Relaxed structures: R-3m Sb2Te3(0001) on Fm-3m Cs2PbCl6(111)

3 cells of Sb2Te3(0001) on 1 of Cs2PbCl6(111), with [1-100] along [10-1]; the film is strained by −1.1% and −1.1% in the plane and +1.1% along its normal. The learned potential PET-MAD placed the film on the substrate, for up to three pairs of terminations. DFT then relaxed up to 6 Å on each side of the interface, with the rest of the substrate held and the rest of the film rigid, and the same atoms of each slab alone.

The interface (24 Cl, 8 Cs, 4 Pb, 18 Sb and 27 Te atoms), relaxed in r2SCAN+rVV10:
81
Lattice="7.3373 0 0 -3.6687 6.3543 0 0 0 67.2" pbc="T T F"
Cl 1.806 1.052 7.23
Cl 5.523 1.052 7.237
Cl 3.66 4.272 7.228
Cs 0 4.238 7.317
Pb -0.001 0.006 8.668
Cl -0.002 2.07 10.166
Cs 3.668 2.123 10.24
Cl -1.884 5.326 10.162
Cl 1.88 5.327 10.162
Cs 0 0 13.228
Cl 3.669 0.041 13.257
Cl 1.87 3.157 13.257
Cl 5.468 3.157 13.257
Pb 3.669 2.118 14.726
Cl 1.87 1.079 16.195
Cl 5.468 1.079 16.195
Cs 0 4.236 16.224
Cl 3.669 4.195 16.195
Cs 3.669 2.118 19.219
Cl 0 2.159 19.248
Cl -1.799 5.275 19.248
Cl 1.799 5.275 19.248
Pb 0 4.236 20.717
Cs 0 0 22.215
Cl -1.799 3.198 22.186
Cl 1.799 3.198 22.186
Cl 0 6.314 22.186
Cs -0.021 4.234 25.18
Cl 1.758 1.021 25.267
Cl 5.531 1.035 25.251
Cl 3.638 4.294 25.254
Pb 3.63 6.35 26.796
Cs 3.641 2.12 27.886
Cl 1.781 5.289 28.234
Cl -0.036 2.1 28.269
Cl -1.898 5.292 28.28
Te -0.257 4.19 31.528
Te 3.412 6.305 31.544
Te 3.402 2.069 31.633
Sb 5.89 2.067 33.267
Sb 2.169 4.224 33.27
Sb -1.505 6.273 33.27
Te 0.971 2.068 35.293
Te 4.627 4.181 35.293
Te 0.964 6.316 35.293
Sb 3.41 2.071 37.28
Sb -0.259 4.189 37.28
Sb 3.41 6.307 37.28
Te 5.856 2.071 39.001
Te 2.187 4.189 39.001
Te -1.482 6.307 39.001
Te 0.964 2.071 42.065
Te 4.633 4.189 42.065
Te 0.964 6.307 42.065
Sb 3.41 2.071 43.786
Sb -0.259 4.189 43.786
Sb 3.41 6.307 43.786
Te 5.856 2.071 45.782
Te 2.187 4.189 45.782
Te -1.482 6.307 45.782
Sb 0.964 2.071 47.779
Sb 4.633 4.189 47.779
Sb 0.964 6.307 47.779
Te 3.41 2.071 49.5
Te -0.259 4.189 49.5
Te 3.41 6.307 49.5
Te 5.856 2.071 52.564
Te 2.187 4.189 52.564
Te -1.482 6.307 52.564
Sb 0.964 2.071 54.285
Sb 4.633 4.189 54.285
Sb 0.964 6.307 54.285
Te 3.411 2.072 56.275
Te -0.258 4.19 56.275
Te 3.411 6.308 56.275
Sb 5.862 2.072 58.269
Sb 2.193 4.19 58.269
Sb -1.475 6.308 58.269
Te 0.968 2.071 59.981
Te 4.636 4.189 59.981
Te 0.967 6.307 59.981

The strained slab of R-3m Sb2Te3(0001) alone (18 Sb and 27 Te atoms), relaxed in r2SCAN+rVV10:
45
Lattice="7.3373 0 0 -3.6687 6.3543 0 0 0 43.2" pbc="T T F"
Te 3.407 2.071 7.393
Te -0.262 4.19 7.393
Te 3.408 6.308 7.393
Sb 5.853 2.072 9.099
Sb 2.185 4.19 9.099
Sb -1.484 6.309 9.101
Te 0.962 2.073 11.1
Te 4.631 4.188 11.1
Te 0.962 6.308 11.1
Sb 3.409 2.071 13.098
Sb -0.26 4.189 13.098
Sb 3.408 6.307 13.098
Te 5.854 2.071 14.819
Te 2.186 4.189 14.819
Te -1.483 6.307 14.819
Te 0.963 2.071 17.883
Te 4.631 4.189 17.883
Te 0.963 6.307 17.883
Sb 3.409 2.071 19.604
Sb -0.26 4.189 19.604
Sb 3.408 6.307 19.604
Te 5.854 2.071 21.601
Te 2.186 4.189 21.601
Te -1.483 6.307 21.601
Sb 0.963 2.071 23.597
Sb 4.631 4.189 23.597
Sb 0.963 6.307 23.597
Te 3.409 2.071 25.318
Te -0.26 4.189 25.318
Te 3.408 6.307 25.318
Te 5.854 2.071 28.382
Te 2.186 4.189 28.382
Te -1.483 6.307 28.382
Sb 0.963 2.071 30.103
Sb 4.631 4.189 30.103
Sb 0.963 6.307 30.103
Te 3.41 2.072 32.093
Te -0.259 4.191 32.093
Te 3.41 6.309 32.093
Sb 5.861 2.072 34.087
Sb 2.192 4.19 34.087
Sb -1.476 6.308 34.087
Te 0.966 2.071 35.799
Te 4.635 4.189 35.799
Te 0.966 6.308 35.799
